Relaxed point defects in Cu2HgSnTeS3 (Cm)

Each is one defect in a periodic cell, named by the atoms that it adds and removes. Nearby atoms may have rearranged, and its site needn't be the most stable one. Unless it was free, the lattice is the bulk crystal's, which may come from another functional.

Sb in place of one Te atom (Cu12Hg6S18SbSn6Te5, charge -1), loosely relaxed in r2SCAN:
48
Lattice="-3.976 -8.1277 5.6609 3.976 -8.1277 -5.6609 8.2229 -4.0639 5.6567" pbc="T T T"
Hg 5.902 -8.161 -2.93
S 4.071 -12.228 -1.405
Sb 3.982 -8.113 -1.122
Cu 4.08 -10.389 -0.072
Cu 4.087 -13.998 0.045
Cu 0.047 -9.924 0.017
Cu 8.163 -9.916 0.001
Cu 4.098 -5.853 -0.034
Cu 0.021 -1.79 0.033
S 6.103 -14.325 1.111
S 2.034 -14.144 1.089
S 10.154 -14.122 1.089
S 2.064 -10.285 1.1
S 10.158 -10.279 1.099
S 6.12 -10.099 1.103
S 6.114 -6.178 1.114
S 2.051 -6.002 1.09
S 2.044 -2.138 1.088
Sn 5.999 -16.266 2.639
Sn 1.923 -12.229 2.621
Sn 6.009 -8.15 2.614
Hg 2.13 -8.149 2.594
Sn 1.922 -4.068 2.612
Hg 6.225 -12.201 2.658
Sn 10.195 -12.207 2.703
S 4.168 -16.249 4.244
S 8.234 -12.195 4.244
S 4.16 -8.123 4.245
S 0.093 -12.157 4.268
Te 8.148 -16.235 4.363
Te 4.049 -12.179 4.357
Te 0.008 -8.101 4.363
Te 8.129 -8.103 4.364
Te 4.041 -4.046 4.365
Cu 8.213 -18.476 5.637
Cu 4.161 -14.428 5.626
Cu 8.234 -10.363 5.621
Cu 0.1 -10.335 5.648
Cu 4.15 -6.296 5.632
Cu 4.197 -9.925 5.663
S 6.204 -14.151 6.757
S 6.203 -10.259 6.767
S 2.139 -10.073 6.761
Hg 6.295 -16.321 8.284
Hg 2.227 -12.203 8.316
Sn 6.101 -12.211 8.278
Hg 6.298 -8.088 8.268
S 4.269 -12.183 9.926

Sb in place of one Te atom (Cu12Hg6S18SbSn6Te5, charge +1), loosely relaxed in r2SCAN:
48
Lattice="-3.976 -8.1277 5.6609 3.976 -8.1277 -5.6609 8.2229 -4.0639 5.6567" pbc="T T T"
Hg 5.903 -8.137 -2.935
S 4.052 -12.158 -1.417
Sb 4.019 -8.131 -1.072
Cu 0.017 -14.419 -0.018
Cu 4.099 -13.954 -0.01
Cu 4.121 -10.437 0.046
Cu 0.052 -9.921 0.009
Cu 8.185 -9.91 0.006
Cu 0.052 -1.785 0.013
Cu 4.135 -5.821 0.054
S 6.106 -14.32 1.109
S 2.06 -14.148 1.095
S 10.187 -14.108 1.101
S 2.056 -10.268 1.127
S 10.187 -10.275 1.112
S 6.148 -10.088 1.136
S 6.146 -6.18 1.133
S 2.056 -6 1.111
S 2.069 -2.11 1.105
Sn 6.01 -16.267 2.645
Sn 1.96 -12.236 2.637
Hg 2.147 -8.135 2.636
Sn 1.96 -4.043 2.632
Hg 6.212 -12.248 2.671
Sn 10.189 -12.201 2.705
Sn 6.035 -8.137 2.665
S 4.171 -16.259 4.247
S 0.072 -12.231 4.238
S 8.237 -12.207 4.238
S 4.173 -8.121 4.278
Te 8.145 -16.24 4.383
Te 4.069 -12.183 4.395
Te 0.022 -8.125 4.4
Te 8.149 -8.115 4.416
Te 4.061 -4.051 4.4
Cu 4.187 -14.454 5.621
Cu 0.11 -10.42 5.615
Cu 8.256 -10.396 5.604
Cu 4.171 -6.296 5.646
Cu 4.207 -9.924 5.674
S 6.222 -14.141 6.767
S 6.227 -10.262 6.767
S 2.146 -10.074 6.764
Hg 6.224 -16.289 8.247
Hg 6.235 -8.108 8.23
Hg 2.222 -12.163 8.331
Sn 6.115 -12.204 8.293
S 4.273 -12.179 9.924

Sb in place of one Te atom (Cu12Hg6S18SbSn6Te5, atomic moments summing to 0.7 μB), loosely relaxed in r2SCAN:
48
Lattice="-3.976 -8.1277 5.6609 3.976 -8.1277 -5.6609 8.2229 -4.0639 5.6567" pbc="T T T"
Hg 5.918 -8.15 -2.952
S 4.056 -12.177 -1.443
Sb 4.008 -8.131 -1.133
Cu 4.094 -13.963 -0.015
Cu 4.103 -10.42 -0.009
Cu 0.049 -9.929 -0.007
Cu 8.176 -9.911 -0.004
Cu 4.117 -5.837 -0.003
Cu 0.047 -1.79 0.006
S 6.103 -14.322 1.09
S 2.055 -14.149 1.074
S 10.182 -14.107 1.081
S 2.052 -10.274 1.105
S 10.175 -10.277 1.093
S 6.135 -10.086 1.108
S 6.129 -6.182 1.105
S 2.05 -6.006 1.09
S 2.066 -2.118 1.081
Sn 6.006 -16.263 2.626
Sn 1.953 -12.238 2.612
Hg 2.147 -8.143 2.613
Sn 6.022 -8.14 2.632
Sn 1.949 -4.051 2.6
Hg 6.223 -12.232 2.65
Sn 10.171 -12.202 2.674
S 4.172 -16.256 4.231
S 0.081 -12.199 4.223
S 8.238 -12.204 4.224
S 4.172 -8.123 4.256
Te 8.145 -16.244 4.355
Te 4.073 -12.179 4.369
Te 0.013 -8.111 4.363
Te 8.141 -8.108 4.365
Te 4.06 -4.051 4.375
Cu 8.23 -18.484 5.632
Cu 4.177 -14.443 5.61
Cu 0.113 -10.382 5.607
Cu 8.25 -10.379 5.59
Cu 4.166 -6.299 5.637
Cu 4.211 -9.924 5.665
S 6.216 -14.141 6.746
S 2.147 -10.071 6.747
S 6.227 -10.264 6.751
Hg 6.246 -16.297 8.24
Hg 6.247 -8.099 8.223
Hg 2.233 -12.175 8.313
Sn 6.104 -12.206 8.27
S 4.275 -12.181 9.913

In in place of one Sn atom (Cu12Hg6InS18Sn5Te6, charge -1), loosely relaxed in r2SCAN:
48
Lattice="-3.976 -8.1277 5.6609 3.976 -8.1277 -5.6609 8.2229 -4.0639 5.6567" pbc="T T T"
S 4.078 -12.171 -1.409
Te 3.977 -8.104 -1.285
Cu 4.095 -13.969 0.012
Cu 4.065 -10.351 -0.02
Cu 0.031 -9.925 0.023
Cu 8.15 -9.933 0.04
Cu 4.096 -5.851 0.027
Cu 0.031 -1.794 0.025
S 6.106 -14.314 1.079
S 2.045 -14.152 1.113
S 10.171 -14.14 1.1
S 10.171 -10.271 1.11
S 2.046 -10.243 1.137
S 6.092 -10.088 1.128
S 6.098 -6.173 1.133
S 2.035 -6 1.114
S 2.039 -2.102 1.12
In 6.006 -16.271 2.62
Hg 6.198 -12.295 2.612
Sn 1.951 -12.21 2.634
Sn 10.065 -12.215 2.639
Sn 6.002 -8.136 2.622
Sn 1.951 -4.051 2.634
Hg 2.223 -16.24 2.715
Hg 2.142 -8.13 2.664
S 4.189 -16.255 4.31
S 0.096 -12.183 4.257
S 8.224 -12.181 4.274
S 4.177 -8.119 4.273
Te 8.123 -16.233 4.387
Te 4.084 -12.159 4.378
Te -0.005 -8.104 4.382
Te 8.144 -8.108 4.369
Te 4.093 -4.042 4.38
Cu 8.228 -18.48 5.63
Cu 4.147 -14.403 5.641
Cu 0.089 -10.357 5.64
Cu 8.219 -10.352 5.646
Cu 4.162 -6.296 5.64
Cu 4.2 -9.913 5.686
S 2.135 -10.075 6.727
S 6.191 -14.129 6.76
S 6.199 -10.254 6.785
Hg 6.294 -16.274 8.281
Sn 6.103 -12.202 8.301
Hg 2.233 -12.091 8.267
Hg 6.245 -8.133 8.337
S 4.256 -12.187 9.925

In in place of one Sn atom (Cu12Hg6InS18Sn5Te6, charge +1), loosely relaxed in r2SCAN:
48
Lattice="-3.976 -8.1277 5.6609 3.976 -8.1277 -5.6609 8.2229 -4.0639 5.6567" pbc="T T T"
S 4.06 -12.147 -1.414
Te 3.993 -8.075 -1.305
Cu 4.076 -10.33 -0.051
Cu 8.181 -10.165 -0.147
Cu -0.009 -14.418 0.032
Cu 3.996 -13.93 -0.02
Cu 0.083 -9.865 0.024
Cu 0.102 -6.263 -0.032
Cu 4.044 -5.825 -0.038
S 6.047 -14.07 1.014
S 6.153 -10.02 0.978
S 1.796 -2.182 1.044
S 2.012 -14.075 1.135
S 10.081 -14.129 1.094
S 2.093 -10.2 1.138
S 10.142 -10.233 1.072
S 6.03 -6.192 1.111
S 2.069 -6.038 1.12
Hg 2.028 -16.269 2.51
In 6.323 -15.816 2.604
Sn 10.074 -12.175 2.608
Hg 6.297 -12.027 2.602
Sn 6.047 -8.169 2.599
Sn 1.898 -4.079 2.602
Sn 1.963 -12.133 2.674
Hg 2.098 -8.13 2.689
Hg 6.22 -4.238 2.809
S 4.327 -17.092 3.495
S 0.119 -12.109 4.318
S 8.264 -12.144 4.267
S 4.209 -8.217 4.257
Te 8.124 -8.09 4.341
Te 4.133 -12.309 4.361
Te 3.987 -4.283 4.362
Te 8.198 -16.206 4.485
Te 0.027 -8.1 4.492
Cu 4.829 -10.087 5.27
Cu 8.054 -5.832 5.575
Cu 4.109 -6.474 5.694
Cu -0.107 -10.367 5.757
Cu 4.17 -13.995 6.265
S 6.368 -10.221 6.845
S 6.295 -14.112 6.863
S 1.358 -9.942 7.474
Hg 6.332 -16.339 8.337
Hg 6.27 -8.066 8.333
Sn 6.193 -12.163 8.366
S 4.291 -12.124 9.936

P in place of one S atom (Cu12Hg6PS17Sn6Te6, charge -1), loosely relaxed in r2SCAN:
48
Lattice="-3.976 -8.1277 5.6609 3.976 -8.1277 -5.6609 8.2229 -4.0639 5.6567" pbc="T T T"
S 4.091 -12.197 -1.417
Te 4.002 -8.157 -1.27
Cu 4.085 -13.969 0.02
Cu 4.051 -10.392 -0.013
Cu 0.03 -9.95 0.02
Cu 4.105 -5.883 -0.006
Cu 0.032 -1.798 0.04
Cu 8.146 -9.948 0.051
P 2.035 -14.156 0.942
S 6.101 -14.309 1.102
S 10.166 -14.141 1.118
S 2.033 -10.259 1.129
S 10.162 -10.274 1.122
S 6.085 -10.1 1.118
S 6.103 -6.209 1.114
S 2.047 -6.021 1.096
S 2.037 -2.1 1.138
Sn 5.964 -16.243 2.644
Hg 2.157 -15.971 2.554
Sn 1.93 -12.3 2.575
Hg 2.141 -8.165 2.619
Sn 6.009 -8.156 2.635
Sn 1.937 -4.055 2.593
Hg -1.88 -12.214 2.679
Hg 6.174 -12.225 2.684
Sn 10.112 -12.209 2.662
S 4.148 -16.28 4.3
S 0.124 -12.174 4.292
S 8.241 -12.2 4.266
S 4.17 -8.118 4.272
Te 8.083 -16.271 4.377
Te 4.03 -12.16 4.391
Te 0.011 -8.107 4.36
Te 8.134 -8.109 4.374
Te 4.049 -4.05 4.368
Cu 8.23 -18.531 5.641
Cu 4.155 -14.426 5.633
Cu 8.225 -10.355 5.631
Cu 4.155 -6.288 5.644
Cu 0.078 -10.338 5.65
Cu 4.172 -9.914 5.693
S 6.192 -14.154 6.773
S 6.194 -10.26 6.78
S 2.114 -10.055 6.774
Hg 2.204 -12.203 8.284
Sn 6.104 -12.214 8.294
Hg 6.277 -8.136 8.331
S 4.235 -12.22 9.893

P in place of one S atom (Cu12Hg6PS17Sn6Te6, charge +1), loosely relaxed in r2SCAN:
48
Lattice="-3.976 -8.1277 5.6609 3.976 -8.1277 -5.6609 8.2229 -4.0639 5.6567" pbc="T T T"
Te 4.248 -7.698 -1.825
S 4.126 -12.155 -1.424
Cu 4.714 -13.977 -0.273
Cu 7.987 -9.925 -0.124
Cu 3.973 -5.79 -0.09
Cu 0.003 -9.963 0.074
Cu 4.033 -10.614 0.191
S 6.019 -10.061 1.046
S 6.041 -6.231 1.022
S 9.882 -10.173 1.124
S 2.036 -6.115 1.097
S 1.924 -2.23 1.119
S 6.318 -14.317 1.216
S 10.185 -14.129 1.161
S 2.021 -10.361 1.161
P 1.133 -14.589 1.729
Hg 2.985 -16.184 1.979
Sn 10.006 -12.129 2.618
Sn 5.991 -8.132 2.594
Sn 2.011 -4.151 2.603
Sn 6.199 -16.302 2.731
Hg -1.916 -12.128 2.748
Hg 6.2 -12.129 2.682
Hg 2.159 -8.237 2.661
Sn 1.86 -12.315 2.756
S 4.251 -16.23 4.238
S 8.254 -12.233 4.325
S 4.18 -8.126 4.258
Te 4.09 -4.066 4.334
Te 4.05 -12.166 4.38
S 0.075 -11.97 4.405
Te 8.069 -8.133 4.385
Te -0.012 -8.044 4.393
Te 8.264 -16.322 4.528
Cu 4.151 -14.406 5.635
Cu 8.227 -10.363 5.629
Cu 4.273 -6.307 5.617
Cu 7.908 -18.588 5.69
Cu 4.201 -9.91 5.67
Cu 8.176 -5.883 5.662
Cu 0.072 -10.153 5.877
S 6.176 -14.129 6.798
S 6.201 -10.251 6.762
S 2.189 -10.058 6.81
Hg 2.216 -12.303 8.209
Sn 6.055 -12.171 8.31
Hg 6.29 -8.16 8.287
S 4.184 -12.227 9.912

P in place of one S atom (Cu12Hg6PS17Sn6Te6, atomic moments summing to 0.8 μB), loosely relaxed in r2SCAN:
48
Lattice="-3.976 -8.1277 5.6609 3.976 -8.1277 -5.6609 8.2229 -4.0639 5.6567" pbc="T T T"
S 4.096 -12.191 -1.392
Te 3.986 -8.126 -1.313
Cu 4.076 -13.989 0.03
Cu 4.068 -10.36 -0.027
Cu 0.029 -9.94 0.012
Cu 8.156 -9.925 0.023
Cu 4.098 -5.877 -0.015
Cu 0.038 -1.781 0.011
S 6.115 -14.33 1.095
S 2.019 -14.158 1.113
S 10.174 -14.132 1.092
S 2.043 -10.263 1.114
S 10.162 -10.266 1.124
S 6.088 -10.093 1.127
S 6.086 -6.17 1.132
S 2.052 -6.006 1.095
S 2.026 -2.109 1.115
Hg 6.196 -12.256 2.632
Sn 1.924 -12.224 2.62
Hg 2.101 -8.143 2.605
Sn 6.023 -8.138 2.627
Sn 1.937 -4.058 2.612
Sn 5.971 -16.262 2.674
Sn 10.078 -12.213 2.652
Hg 2.347 -16.268 2.751
S 4.156 -8.114 4.238
S 0.095 -12.178 4.268
S 8.217 -12.194 4.265
P 4.168 -16.246 4.366
Te 8.153 -16.241 4.355
Te 4.065 -12.174 4.384
Te 0.001 -8.101 4.383
Te 8.128 -8.107 4.376
Te 4.062 -4.043 4.376
Cu 8.218 -18.479 5.638
Cu 4.153 -14.419 5.649
Cu 8.236 -10.362 5.628
Cu 0.082 -10.346 5.642
Cu 4.17 -6.306 5.626
Cu 4.204 -9.897 5.661
S 2.146 -10.05 6.745
S 6.201 -14.12 6.776
S 6.207 -10.252 6.767
Hg 6.291 -16.262 8.297
Sn 6.119 -12.187 8.307
Hg 2.237 -12.135 8.282
Hg 6.312 -8.125 8.3
S 4.262 -12.174 9.921

One Te vacancy (Cu12Hg6S18Sn6Te5), relaxed in r2SCAN:
47
Lattice="-3.9764 -8.1271 5.6616 3.9764 -8.1271 -5.6616 8.2226 -4.0635 5.6567" pbc="T T T"
Sn 2.418 -8.114 -2.937
Hg 5.357 -8.118 -2.663
S 4.035 -12.197 -1.436
Cu 0.086 -9.942 -0.066
Cu 0.051 -14.441 0.01
Cu 4.044 -13.99 0.034
Cu 8.146 -9.921 -0.007
Cu 0.089 -6.315 -0.047
Cu 0.06 -1.808 0.028
Cu 4.159 -10.694 0.218
Cu 4.156 -5.565 0.209
S 10.222 -14.08 1.135
S 10.201 -10.294 1.103
S 2.104 -10.231 1.101
S 6.111 -10.084 1.142
S 6.122 -6.204 1.091
S 2.113 -6.016 1.113
S 6.081 -14.3 1.156
S 2.026 -14.164 1.188
S 2.039 -2.087 1.204
Sn 2.037 -12.193 2.637
Sn 5.852 -16.26 2.661
Hg 2.18 -8.129 2.681
Sn 6.023 -8.13 2.663
Sn 1.97 -4.058 2.653
Hg 6.482 -12.226 2.752
S 3.915 -16.271 4.226
S 0.131 -12.177 4.222
S 8.579 -12.185 4.239
Te 8.055 -16.267 4.344
S 4.202 -8.108 4.326
Te 4.179 -12.186 4.368
Te 0.015 -8.126 4.399
Te 8.189 -8.11 4.351
Te 4.075 -4.07 4.42
Cu 4.199 -14.471 5.607
Cu 0.066 -10.385 5.69
Cu 4.186 -9.961 5.686
Cu 4.165 -6.287 5.738
S 6.249 -14.131 6.718
S 6.269 -10.257 6.75
S 2.127 -10.072 6.783
Hg 6.299 -16.295 8.203
Hg 6.186 -8.09 8.226
Hg 2.229 -12.186 8.322
Sn 6.139 -12.201 8.277
S 4.292 -12.195 9.908
